Relaxed structures: P-4m2 InGaP2(100) [zincblende (110)] on Cm ScAl3N4(010) [wurtzite (11-20)]

5 cells of InGaP2(100) on 2 of ScAl3N4(010), with [001] along [001]; the film is strained by +1.5% and −2.1% in the plane and +0.7% along its normal. The learned potential PET-MAD placed the film on the substrate, for up to three pairs of terminations. DFT then relaxed up to 6 Å on each side of the interface, with the rest of the substrate held and the rest of the film rigid, and the same atoms of each slab alone.

The interface (72 Al, 30 Ga, 30 In, 96 N, 60 P and 24 Sc atoms), relaxed in r2SCAN+rVV10:
312
Lattice="5.592 0 0 0.0007 20.2223 0 0 0 56" pbc="T T F"
Sc 2.716 4.989 7.1
Sc 2.717 15.1 7.1
N 4.553 9.406 7.181
N 4.553 19.517 7.181
N 4.642 4.471 7.384
N 4.642 14.582 7.384
N 2.857 1.934 7.466
N 2.779 6.927 7.461
N 2.858 12.045 7.466
N 2.779 17.038 7.461
Al 3.014 0.13 7.55
Al 4.407 7.66 7.585
Al 3.014 10.241 7.55
Al 4.408 17.771 7.585
Al 4.484 2.709 7.677
Al 4.484 12.82 7.677
N 1.727 4.414 8.795
Sc 0.026 10.06 8.776
N 1.728 14.525 8.795
Sc 0.026 20.172 8.776
Al 1.829 2.548 8.921
Al 5.574 5.096 8.873
N 0.002 7.06 8.929
Al 1.869 7.601 8.916
N 2.005 9.515 8.914
Al 1.83 12.659 8.921
Al 5.574 15.207 8.873
N 0.002 17.171 8.929
Al 1.869 17.712 8.916
N 2.005 19.626 8.914
N 0.006 2.033 8.972
N 0.006 12.145 8.972
Al 2.841 0.035 10.521
N 2.82 2.008 10.525
N 4.776 4.523 10.518
Sc 2.772 5.04 10.452
N 2.784 7.117 10.54
Al 4.636 7.603 10.546
N 4.581 9.48 10.453
Al 2.841 10.146 10.521
N 2.82 12.119 10.525
N 4.776 14.634 10.518
Sc 2.773 15.152 10.452
N 2.784 17.228 10.54
Al 4.636 17.714 10.546
N 4.581 19.592 10.453
Al 4.686 2.615 10.562
Al 4.686 12.726 10.562
Sc 0.001 -0.002 12.106
N 0.002 2.079 12.106
Al 1.863 2.544 12.106
N 1.758 4.414 12.106
Al 0.037 5.108 12.106
N 0.039 7.068 12.106
Al 1.907 7.681 12.106
N 1.998 9.583 12.106
Sc 0.002 10.11 12.106
N 0.003 12.19 12.106
Al 1.863 12.656 12.106
N 1.758 14.525 12.106
Al 0.037 15.219 12.106
N 0.04 17.179 12.106
Al 1.907 17.792 12.106
N 1.998 19.694 12.106
Al 2.833 0.052 13.707
N 2.835 2.012 13.707
Al 4.702 2.625 13.707
N 4.794 4.527 13.707
Sc 2.797 5.054 13.707
N 2.799 7.134 13.707
Al 4.659 7.6 13.707
N 4.554 9.47 13.707
Al 2.833 10.163 13.707
N 2.835 12.123 13.707
Al 4.703 12.736 13.707
N 4.794 14.639 13.707
Sc 2.798 15.165 13.707
N 2.799 17.245 13.707
Al 4.659 17.711 13.707
N 4.555 19.581 13.707
Sc 0.001 -0.002 15.308
N 0.002 2.079 15.308
Al 1.863 2.544 15.308
N 1.758 4.414 15.308
Al 0.037 5.108 15.308
N 0.039 7.068 15.308
Al 1.907 7.681 15.308
N 1.998 9.583 15.308
Sc 0.002 10.11 15.308
N 0.003 12.19 15.308
Al 1.863 12.656 15.308
N 1.758 14.525 15.308
Al 0.037 15.219 15.308
N 0.04 17.179 15.308
Al 1.907 17.792 15.308
N 1.998 19.694 15.308
Al 2.833 0.052 16.909
N 2.835 2.012 16.909
Al 4.702 2.625 16.909
N 4.794 4.527 16.909
Sc 2.797 5.054 16.909
N 2.799 7.134 16.909
Al 4.659 7.6 16.909
N 4.554 9.47 16.909
Al 2.833 10.163 16.909
N 2.835 12.123 16.909
Al 4.703 12.736 16.909
N 4.794 14.639 16.909
Sc 2.798 15.165 16.909
N 2.799 17.245 16.909
Al 4.659 17.711 16.909
N 4.555 19.581 16.909
Sc 0.001 -0.002 18.509
N 0.002 2.079 18.509
Al 1.863 2.544 18.509
N 1.758 4.414 18.509
Al 0.037 5.108 18.509
N 0.039 7.068 18.509
Al 1.907 7.681 18.509
N 1.998 9.583 18.509
Sc 0.002 10.11 18.509
N 0.003 12.19 18.509
Al 1.863 12.656 18.509
N 1.758 14.525 18.509
Al 0.037 15.219 18.509
N 0.04 17.179 18.509
Al 1.907 17.792 18.509
N 1.998 19.694 18.509
N 2.831 7.104 20.047
Al 2.816 0.043 20.111
N 2.78 2.006 20.133
Al 4.658 2.596 20.107
N 4.758 4.492 20.116
Al 4.676 7.612 20.078
Al 2.854 10.171 20.135
N 2.843 12.136 20.1
Al 4.71 12.739 20.079
N 4.797 14.65 20.101
Sc 2.804 15.141 20.127
N 2.814 17.223 20.071
Al 4.657 17.712 20.072
N 4.552 19.596 20.13
Sc 2.759 5.027 20.183
N 4.591 9.49 20.159
N 0.091 7.026 21.584
Al 1.952 7.648 21.614
N 0.035 12.213 21.61
N 0.059 17.192 21.63
Al 1.919 17.748 21.644
N 5.486 1.996 21.741
Al 1.741 2.517 21.697
Al 5.559 5.077 21.743
Al 1.884 12.662 21.707
Al 0.061 15.223 21.689
N 1.967 19.653 21.689
N 1.7 4.375 21.837
N 2.041 9.565 21.782
Sc 0.039 10.149 21.797
N 1.796 14.549 21.78
Sc 5.553 20.136 21.792
N 2.984 6.978 23.089
Al 4.781 7.558 23.193
Al 4.763 12.748 23.233
N 2.868 17.197 23.206
Al 4.702 17.643 23.233
Al 2.739 0.001 23.296
N 2.622 1.925 23.317
Al 4.479 2.495 23.285
N 4.62 4.363 23.326
N 2.915 12.165 23.279
N 4.827 14.678 23.294
N 4.636 9.411 23.426
Al 2.93 10.174 23.405
Sc 2.82 15.133 23.422
N 4.465 19.529 23.408
Sc 2.634 4.956 23.542
N 0.374 6.791 24.415
Al 1.932 7.59 24.44
N 0.222 12.004 24.496
N 0.224 17.214 24.68
Al 1.943 17.829 24.686
Al 1.462 2.271 24.781
Al 5.472 5.121 24.841
Al 1.829 12.729 24.837
N 5.221 1.716 24.946
Al 0.054 15.348 24.866
N 1.772 19.739 24.858
N 2.087 9.298 24.99
Sc 0.126 10.136 25.025
N 1.407 4.059 25.197
N 1.762 14.693 25.171
Sc 5.288 19.645 25.213
P 4.061 1.928 26.268
P 3.856 6.055 26.446
P 3.651 18.01 26.628
Ga 2.624 20.058 26.643
P 4.457 14.193 26.71
Ga 2.459 4.274 26.772
Ga 2.775 8.767 26.762
Ga 3.016 12.179 26.842
Ga 2.571 15.436 26.789
P 4.344 10.309 27.125
In 5.403 6.128 28.508
In 5.38 18.049 28.529
In 5.322 2.013 28.563
P 1.263 20.22 28.579
P 1.51 8.043 28.66
P 1.449 16.151 28.742
P 1.287 4.008 28.753
P 1.648 12.199 28.857
In 0.02 14.103 28.884
In 0.214 10.162 29.064
Ga 2.642 20.201 30.647
P 3.924 2.004 30.662
Ga 2.678 4.045 30.705
P 4.029 6.026 30.66
Ga 2.754 8.032 30.715
Ga 2.739 16.221 30.728
P 4.01 18.235 30.67
P 3.995 10.081 30.798
Ga 2.801 12.156 30.827
P 3.994 14.194 30.777
In 5.519 2.017 32.73
P 1.437 4.042 32.728
In 5.519 6.062 32.73
P 1.437 8.086 32.728
In 5.52 10.106 32.73
P 1.438 12.131 32.728
In 5.52 14.151 32.73
P 1.438 16.175 32.728
In 5.52 18.195 32.73
P 1.438 20.22 32.728
P 3.993 2.008 34.736
Ga 2.721 4.032 34.734
P 3.993 6.052 34.736
Ga 2.721 8.076 34.734
P 3.993 10.097 34.736
Ga 2.721 12.121 34.734
P 3.993 14.141 34.736
Ga 2.721 16.165 34.734
P 3.993 18.186 34.736
Ga 2.721 20.209 34.734
In 5.519 2.017 36.741
P 1.437 4.042 36.74
In 5.519 6.062 36.741
P 1.437 8.086 36.74
In 5.52 10.106 36.741
P 1.438 12.131 36.74
In 5.52 14.151 36.741
P 1.438 16.175 36.74
In 5.52 18.195 36.741
P 1.438 20.22 36.74
P 3.993 2.008 38.747
Ga 2.721 4.032 38.745
P 3.993 6.052 38.747
Ga 2.721 8.076 38.745
P 3.993 10.097 38.747
Ga 2.721 12.121 38.745
P 3.993 14.141 38.747
Ga 2.721 16.165 38.745
P 3.993 18.186 38.747
Ga 2.721 20.209 38.745
In 5.519 2.017 40.753
P 1.437 4.042 40.751
In 5.519 6.062 40.753
P 1.437 8.086 40.751
In 5.52 10.106 40.753
P 1.438 12.131 40.751
In 5.52 14.151 40.753
P 1.438 16.175 40.751
In 5.52 18.195 40.753
P 1.438 20.22 40.751
P 3.993 2.008 42.758
Ga 2.721 4.032 42.757
P 3.993 6.052 42.758
Ga 2.721 8.076 42.757
P 3.993 10.097 42.758
Ga 2.721 12.121 42.757
P 3.993 14.141 42.758
Ga 2.721 16.165 42.757
P 3.993 18.186 42.758
Ga 2.721 20.209 42.757
In 5.529 2.012 44.739
In 5.53 6.056 44.739
In 5.53 10.101 44.739
In 5.53 14.145 44.739
In 5.53 18.19 44.739
P 1.46 4.034 44.769
P 1.46 8.079 44.769
P 1.46 12.123 44.769
P 1.46 16.168 44.769
P 1.46 20.212 44.769
P 4.008 2.011 46.784
Ga 2.727 4.034 46.809
P 4.008 6.055 46.784
Ga 2.727 8.078 46.809
P 4.008 10.1 46.784
Ga 2.727 12.123 46.809
P 4.008 14.144 46.784
Ga 2.728 16.167 46.809
P 4.008 18.189 46.784
Ga 2.728 20.211 46.809
In 0.324 2.012 48.39
In 0.324 6.056 48.39
In 0.324 10.101 48.39
In 0.324 14.145 48.39
In 0.324 18.19 48.39
P 1.655 4.033 48.937
P 1.655 8.078 48.937
P 1.655 12.122 48.937
P 1.655 16.167 48.937
P 1.655 20.211 48.937

The strained slab of P-4m2 InGaP2(100) [zincblende (110)] alone (30 Ga, 30 In and 60 P atoms), relaxed in r2SCAN+rVV10:
120
Lattice="5.592 0 0 0.0007 20.2223 0 0 0 35.84" pbc="T T F"
P 4.113 2.006 6.663
P 4.114 6.051 6.662
P 4.115 10.096 6.662
P 4.115 14.139 6.661
P 4.114 18.183 6.662
Ga 3.102 4.029 7.372
Ga 3.102 8.074 7.372
Ga 3.102 12.118 7.372
Ga 3.102 16.161 7.372
Ga 3.102 20.205 7.372
In 5.505 2.005 8.818
In 5.505 6.05 8.818
In 5.505 10.095 8.817
In 5.505 14.139 8.817
In 5.505 18.183 8.818
P 1.425 4.028 9.001
P 1.425 8.072 9.001
P 1.425 12.117 9.001
P 1.426 16.161 9.001
P 1.425 20.205 9.001
P 4.027 2.003 10.913
P 4.027 6.048 10.913
P 4.028 10.092 10.913
P 4.028 14.136 10.913
P 4.028 18.181 10.913
Ga 2.745 4.026 10.986
Ga 2.745 8.07 10.986
Ga 2.745 12.114 10.986
Ga 2.745 16.159 10.986
Ga 2.746 20.203 10.986
In 5.523 2 12.957
P 1.441 4.025 12.955
In 5.523 6.045 12.957
P 1.441 8.069 12.955
In 5.524 10.089 12.957
P 1.442 12.114 12.955
In 5.524 14.134 12.957
P 1.442 16.158 12.955
In 5.524 18.178 12.957
P 1.442 20.203 12.955
P 3.997 1.991 14.962
Ga 2.725 4.015 14.96
P 3.997 6.035 14.962
Ga 2.725 8.059 14.96
P 3.997 10.08 14.962
Ga 2.725 12.104 14.96
P 3.997 14.124 14.962
Ga 2.725 16.148 14.96
P 3.997 18.169 14.962
Ga 2.725 20.192 14.96
In 5.523 2 16.968
P 1.441 4.025 16.966
In 5.523 6.045 16.968
P 1.441 8.069 16.966
In 5.524 10.089 16.968
P 1.442 12.114 16.966
In 5.524 14.134 16.968
P 1.442 16.158 16.966
In 5.524 18.178 16.968
P 1.442 20.203 16.966
P 3.997 1.991 18.973
Ga 2.725 4.015 18.972
P 3.997 6.035 18.973
Ga 2.725 8.059 18.972
P 3.997 10.08 18.973
Ga 2.725 12.104 18.972
P 3.997 14.124 18.973
Ga 2.725 16.148 18.972
P 3.997 18.169 18.973
Ga 2.725 20.192 18.972
In 5.523 2 20.979
P 1.441 4.025 20.978
In 5.523 6.045 20.979
P 1.441 8.069 20.978
In 5.524 10.089 20.979
P 1.442 12.114 20.978
In 5.524 14.134 20.979
P 1.442 16.158 20.978
In 5.524 18.178 20.979
P 1.442 20.203 20.978
P 3.997 1.991 22.985
Ga 2.725 4.015 22.983
P 3.997 6.035 22.985
Ga 2.725 8.059 22.983
P 3.997 10.08 22.985
Ga 2.725 12.104 22.983
P 3.997 14.124 22.985
Ga 2.725 16.148 22.983
P 3.997 18.169 22.985
Ga 2.725 20.192 22.983
In 5.534 1.995 24.966
P 1.464 4.017 24.995
In 5.534 6.039 24.966
P 1.464 8.062 24.995
In 5.534 10.084 24.966
P 1.464 12.106 24.995
In 5.534 14.128 24.966
P 1.464 16.15 24.995
In 5.534 18.173 24.966
P 1.464 20.195 24.995
P 4.012 1.994 27.01
Ga 2.731 4.016 27.035
P 4.012 6.038 27.01
Ga 2.731 8.061 27.035
P 4.012 10.082 27.01
Ga 2.731 12.105 27.035
P 4.012 14.127 27.01
Ga 2.732 16.15 27.035
P 4.012 18.171 27.01
Ga 2.732 20.194 27.035
In 0.328 1.995 28.617
In 0.328 6.039 28.617
In 0.328 10.084 28.617
In 0.328 14.128 28.617
In 0.328 18.173 28.617
P 1.659 4.016 29.164
P 1.659 8.061 29.164
P 1.659 12.105 29.164
P 1.659 16.15 29.164
P 1.659 20.194 29.164

The interface (72 Al, 30 Ga, 30 In, 96 N, 60 P and 24 Sc atoms), relaxed in r2SCAN+rVV10:
312
Lattice="5.592 0 0 0.0007 20.2223 0 0 0 56" pbc="T T F"
Sc 2.716 4.989 6.907
Sc 2.717 15.1 6.907
N 4.553 9.406 6.988
N 4.553 19.517 6.988
N 4.642 4.471 7.191
N 4.642 14.582 7.191
N 2.857 1.934 7.273
N 2.779 6.927 7.268
N 2.858 12.045 7.273
N 2.779 17.038 7.268
Al 3.014 0.13 7.357
Al 4.407 7.66 7.392
Al 3.014 10.241 7.357
Al 4.408 17.771 7.392
Al 4.484 2.709 7.485
Al 4.484 12.82 7.485
N 1.727 4.414 8.602
Sc 0.026 10.06 8.583
N 1.728 14.525 8.602
Sc 0.026 20.172 8.583
Al 1.829 2.548 8.728
Al 5.574 5.096 8.68
N 0.002 7.06 8.736
Al 1.869 7.601 8.724
N 2.005 9.515 8.721
Al 1.83 12.659 8.728
Al 5.574 15.207 8.68
N 0.002 17.171 8.736
Al 1.869 17.712 8.724
N 2.005 19.626 8.721
N 0.006 2.033 8.779
N 0.006 12.145 8.779
Al 2.841 0.035 10.328
N 2.82 2.008 10.332
N 4.776 4.523 10.325
Sc 2.772 5.04 10.259
N 2.784 7.117 10.347
N 4.581 9.48 10.26
Al 2.841 10.146 10.328
N 2.82 12.119 10.332
N 4.776 14.634 10.325
Sc 2.773 15.152 10.259
N 2.784 17.228 10.347
N 4.581 19.592 10.26
Al 4.686 2.615 10.369
Al 4.636 7.603 10.353
Al 4.686 12.726 10.369
Al 4.636 17.714 10.353
Sc 0.001 -0.002 11.914
N 0.002 2.079 11.914
Al 1.863 2.544 11.914
N 1.758 4.414 11.914
Al 0.037 5.108 11.914
N 0.039 7.068 11.914
Al 1.907 7.681 11.914
N 1.998 9.583 11.914
Sc 0.002 10.11 11.914
N 0.003 12.19 11.914
Al 1.863 12.656 11.914
N 1.758 14.525 11.914
Al 0.037 15.219 11.914
N 0.04 17.179 11.914
Al 1.907 17.792 11.914
N 1.998 19.694 11.914
Al 2.833 0.052 13.514
N 2.835 2.012 13.514
Al 4.702 2.625 13.514
N 4.794 4.527 13.514
Sc 2.797 5.054 13.514
N 2.799 7.134 13.514
Al 4.659 7.6 13.514
N 4.554 9.47 13.514
Al 2.833 10.163 13.514
N 2.835 12.123 13.514
Al 4.703 12.736 13.514
N 4.794 14.639 13.514
Sc 2.798 15.165 13.514
N 2.799 17.245 13.514
Al 4.659 17.711 13.514
N 4.555 19.581 13.514
Sc 0.001 -0.002 15.115
N 0.002 2.079 15.115
Al 1.863 2.544 15.115
N 1.758 4.414 15.115
Al 0.037 5.108 15.115
N 0.039 7.068 15.115
Al 1.907 7.681 15.115
N 1.998 9.583 15.115
Sc 0.002 10.11 15.115
N 0.003 12.19 15.115
Al 1.863 12.656 15.115
N 1.758 14.525 15.115
Al 0.037 15.219 15.115
N 0.04 17.179 15.115
Al 1.907 17.792 15.115
N 1.998 19.694 15.115
Al 2.833 0.052 16.716
N 2.835 2.012 16.716
Al 4.702 2.625 16.716
N 4.794 4.527 16.716
Sc 2.797 5.054 16.716
N 2.799 7.134 16.716
Al 4.659 7.6 16.716
N 4.554 9.47 16.716
Al 2.833 10.163 16.716
N 2.835 12.123 16.716
Al 4.703 12.736 16.716
N 4.794 14.639 16.716
Sc 2.798 15.165 16.716
N 2.799 17.245 16.716
Al 4.659 17.711 16.716
N 4.555 19.581 16.716
Sc 0.001 -0.002 18.317
N 0.002 2.079 18.317
Al 1.863 2.544 18.317
N 1.758 4.414 18.317
Al 0.037 5.108 18.317
N 0.039 7.068 18.317
Al 1.907 7.681 18.317
N 1.998 9.583 18.317
Sc 0.002 10.11 18.317
N 0.003 12.19 18.317
Al 1.863 12.656 18.317
N 1.758 14.525 18.317
Al 0.037 15.219 18.317
N 0.04 17.179 18.317
Al 1.907 17.792 18.317
N 1.998 19.694 18.317
Al 2.83 0.043 19.934
N 2.82 2.014 19.898
Al 4.681 2.616 19.868
N 4.773 4.526 19.911
N 2.822 7.101 19.852
Al 4.664 7.598 19.877
N 4.575 9.475 19.946
Al 2.845 10.156 19.926
N 2.836 12.121 19.913
Al 4.704 12.729 19.895
N 4.786 14.634 19.926
N 2.806 17.223 19.898
Al 4.664 17.727 19.918
Sc 2.779 5.022 19.96
Sc 2.785 15.145 19.959
N 4.578 19.607 19.983
N 5.564 2.072 21.404
N 0.06 7.046 21.422
Al 1.915 7.639 21.386
N 0.008 12.155 21.447
Al 1.815 2.521 21.454
Al 0.011 5.083 21.527
N 2.018 9.543 21.543
Al 1.854 12.629 21.484
Al 0.026 15.201 21.543
N 0.037 17.157 21.486
Al 1.896 17.771 21.465
N 1.959 19.674 21.53
N 1.75 4.397 21.616
Sc 0.016 10.086 21.584
N 1.771 14.505 21.628
Sc 5.55 0.007 21.686
N 2.876 7.007 22.918
N 2.823 1.971 23.041
Al 4.656 2.575 23.001
Al 4.678 7.559 23.011
N 2.84 17.19 23.048
N 4.722 4.47 23.137
N 2.857 12.058 23.101
Al 4.704 12.634 23.066
N 4.748 14.525 23.124
Al 4.681 17.656 23.13
Al 2.756 0.01 23.167
N 4.582 9.415 23.207
Al 2.864 10.1 23.184
Sc 2.737 4.967 23.291
Sc 2.78 15.151 23.262
N 4.469 19.5 23.288
N 0.066 1.733 24.237
Al 1.74 7.672 24.156
Al 1.635 2.48 24.377
N 0.157 6.957 24.39
N 0.129 11.906 24.425
Al 1.708 12.697 24.425
Al 1.756 17.823 24.418
N 0.205 16.914 24.456
Al 5.568 5.176 24.695
N 2.01 9.346 24.75
Al 0.049 15.125 24.662
N 1.764 19.628 24.701
N 1.577 4.23 24.932
Sc 0.019 9.987 24.892
N 1.76 14.452 24.983
Sc 5.332 20.203 24.997
P 4.064 5.833 26.691
P 4.41 14.092 26.748
In 2.52 15.715 26.75
P 3.895 17.96 26.671
P 3.821 1.788 26.754
In 2.742 8.116 26.797
In 2.409 19.944 26.839
In 2.445 3.948 26.905
P 4.26 10.007 27.101
In 2.995 12.105 27.236
Ga 5.247 5.886 28.75
P 1.066 7.86 28.719
P 0.989 16.042 28.741
Ga 5.07 17.941 28.713
P 0.713 19.996 28.7
Ga 5.029 1.804 28.761
P 0.81 3.81 28.786
P 1.088 12.004 28.844
Ga 5.402 14.033 28.875
Ga 5.499 9.908 29.014
In 2.359 20.011 30.692
P 3.903 1.805 30.842
In 2.423 3.845 30.753
P 4.002 5.851 30.789
In 2.513 7.862 30.803
P 4.029 14.004 30.809
In 2.476 16.017 30.79
P 3.96 18.027 30.816
P 4.034 9.903 30.856
In 2.579 11.963 30.884
Ga 5.276 1.828 32.807
P 0.956 3.849 32.808
Ga 5.277 5.872 32.807
P 0.957 7.893 32.808
Ga 5.277 9.917 32.807
P 0.957 11.937 32.808
Ga 5.277 13.961 32.807
P 0.957 15.982 32.808
Ga 5.277 18.006 32.807
P 0.957 20.026 32.808
P 3.993 1.838 34.813
In 2.483 3.858 34.814
P 3.993 5.883 34.813
In 2.483 7.902 34.814
P 3.993 9.927 34.813
In 2.483 11.947 34.814
P 3.993 13.971 34.813
In 2.484 15.991 34.814
P 3.993 18.016 34.813
In 2.484 20.036 34.814
Ga 5.276 1.828 36.818
P 0.956 3.849 36.82
Ga 5.277 5.872 36.818
P 0.957 7.893 36.82
Ga 5.277 9.917 36.818
P 0.957 11.937 36.82
Ga 5.277 13.961 36.818
P 0.957 15.982 36.82
Ga 5.277 18.006 36.818
P 0.957 20.026 36.82
P 3.993 1.838 38.824
In 2.483 3.858 38.826
P 3.993 5.883 38.824
In 2.483 7.902 38.826
P 3.993 9.927 38.824
In 2.483 11.947 38.826
P 3.993 13.971 38.824
In 2.484 15.991 38.826
P 3.993 18.016 38.824
In 2.484 20.036 38.826
Ga 5.276 1.828 40.83
P 0.956 3.849 40.831
Ga 5.277 5.872 40.83
P 0.957 7.893 40.831
Ga 5.277 9.917 40.83
P 0.957 11.937 40.831
Ga 5.277 13.961 40.83
P 0.957 15.982 40.831
Ga 5.277 18.006 40.83
P 0.957 20.026 40.831
P 3.993 1.838 42.835
In 2.483 3.858 42.837
P 3.993 5.883 42.835
In 2.483 7.902 42.837
P 3.993 9.927 42.835
In 2.483 11.947 42.837
P 3.993 13.971 42.835
In 2.484 15.991 42.837
P 3.993 18.016 42.835
In 2.484 20.036 42.837
Ga 5.294 1.838 44.804
Ga 5.294 5.883 44.804
Ga 5.295 9.927 44.804
Ga 5.295 13.972 44.804
Ga 5.295 18.016 44.804
P 0.983 3.86 44.872
P 0.983 7.904 44.872
P 0.983 11.949 44.872
P 0.984 15.993 44.872
P 0.984 20.038 44.872
P 3.979 1.837 46.791
P 3.979 5.882 46.791
P 3.979 9.926 46.791
P 3.979 13.971 46.791
P 3.979 18.015 46.791
In 2.47 3.86 46.965
In 2.471 7.904 46.965
In 2.471 11.949 46.965
In 2.471 15.993 46.965
In 2.471 20.038 46.965
Ga 0.045 1.837 48.435
Ga 0.045 5.882 48.435
Ga 0.045 9.926 48.435
Ga 0.045 13.971 48.435
Ga 0.045 18.015 48.435
P 1.074 3.858 49.124
P 1.074 7.902 49.124
P 1.074 11.947 49.124
P 1.074 15.991 49.124
P 1.074 20.035 49.124

The strained slab of P-4m2 InGaP2(100) [zincblende (110)] alone (30 Ga, 30 In and 60 P atoms), relaxed in r2SCAN+rVV10:
120
Lattice="5.592 0 0 0.0007 20.2223 0 0 0 35.84" pbc="T T F"
P 4.233 1.812 6.676
P 4.234 5.856 6.676
P 4.234 9.9 6.676
P 4.234 13.945 6.676
P 4.234 17.989 6.676
In 2.897 3.834 7.217
In 2.897 7.878 7.217
In 2.897 11.923 7.217
In 2.897 15.967 7.217
In 2.897 20.012 7.217
Ga 5.295 1.811 8.792
P 0.988 3.833 8.824
Ga 5.295 5.856 8.792
P 0.988 7.878 8.824
Ga 5.295 9.9 8.792
P 0.988 11.922 8.824
Ga 5.295 13.944 8.792
P 0.988 15.966 8.824
Ga 5.295 17.989 8.792
P 0.988 20.011 8.824
P 4.04 1.811 10.84
P 4.04 5.855 10.84
P 4.04 9.899 10.84
P 4.04 13.944 10.84
P 4.04 17.988 10.84
In 2.518 3.833 10.858
In 2.518 7.877 10.858
In 2.518 11.922 10.858
In 2.519 15.966 10.858
In 2.519 20.011 10.858
Ga 5.303 1.808 12.849
Ga 5.303 5.852 12.849
Ga 5.303 9.896 12.849
Ga 5.303 13.941 12.849
Ga 5.303 17.985 12.849
P 0.983 3.828 12.851
P 0.983 7.873 12.851
P 0.983 11.917 12.851
P 0.983 15.962 12.851
P 0.983 20.006 12.851
P 4.019 1.818 14.855
In 2.509 3.838 14.857
P 4.019 5.862 14.855
In 2.51 7.882 14.857
P 4.019 9.907 14.855
In 2.51 11.927 14.857
P 4.02 13.951 14.855
In 2.51 15.971 14.857
P 4.02 17.996 14.855
In 2.51 20.015 14.857
Ga 5.303 1.808 16.861
P 0.983 3.828 16.862
Ga 5.303 5.852 16.861
P 0.983 7.873 16.862
Ga 5.303 9.896 16.861
P 0.983 11.917 16.862
Ga 5.303 13.941 16.861
P 0.983 15.962 16.862
Ga 5.303 17.985 16.861
P 0.983 20.006 16.862
P 4.019 1.818 18.867
In 2.509 3.838 18.868
P 4.019 5.862 18.867
In 2.51 7.882 18.868
P 4.019 9.907 18.867
In 2.51 11.927 18.868
P 4.02 13.951 18.867
In 2.51 15.971 18.868
P 4.02 17.996 18.867
In 2.51 20.015 18.868
Ga 5.303 1.808 20.872
P 0.983 3.828 20.874
Ga 5.303 5.852 20.872
P 0.983 7.873 20.874
Ga 5.303 9.896 20.872
P 0.983 11.917 20.874
Ga 5.303 13.941 20.872
P 0.983 15.962 20.874
Ga 5.303 17.985 20.872
P 0.983 20.006 20.874
P 4.019 1.818 22.878
In 2.509 3.838 22.88
P 4.019 5.862 22.878
In 2.51 7.882 22.88
P 4.019 9.907 22.878
In 2.51 11.927 22.88
P 4.02 13.951 22.878
In 2.51 15.971 22.88
P 4.02 17.996 22.878
In 2.51 20.015 22.88
Ga 5.321 1.818 24.847
Ga 5.321 5.862 24.847
Ga 5.321 9.907 24.847
Ga 5.321 13.951 24.847
Ga 5.321 17.996 24.847
P 1.009 3.84 24.915
P 1.009 7.884 24.915
P 1.009 11.929 24.915
P 1.01 15.973 24.915
P 1.01 20.017 24.915
P 4.005 1.817 26.834
P 4.005 5.861 26.834
P 4.005 9.906 26.834
P 4.005 13.95 26.834
P 4.006 17.995 26.834
In 2.497 3.839 27.008
In 2.497 7.884 27.008
In 2.497 11.928 27.008
In 2.497 15.973 27.008
In 2.497 20.017 27.008
Ga 0.071 1.817 28.477
Ga 0.071 5.861 28.477
Ga 0.071 9.906 28.477
Ga 0.071 13.95 28.477
Ga 0.071 17.995 28.477
P 1.1 3.837 29.167
P 1.1 7.882 29.167
P 1.1 11.926 29.167
P 1.1 15.971 29.167
P 1.1 20.015 29.167
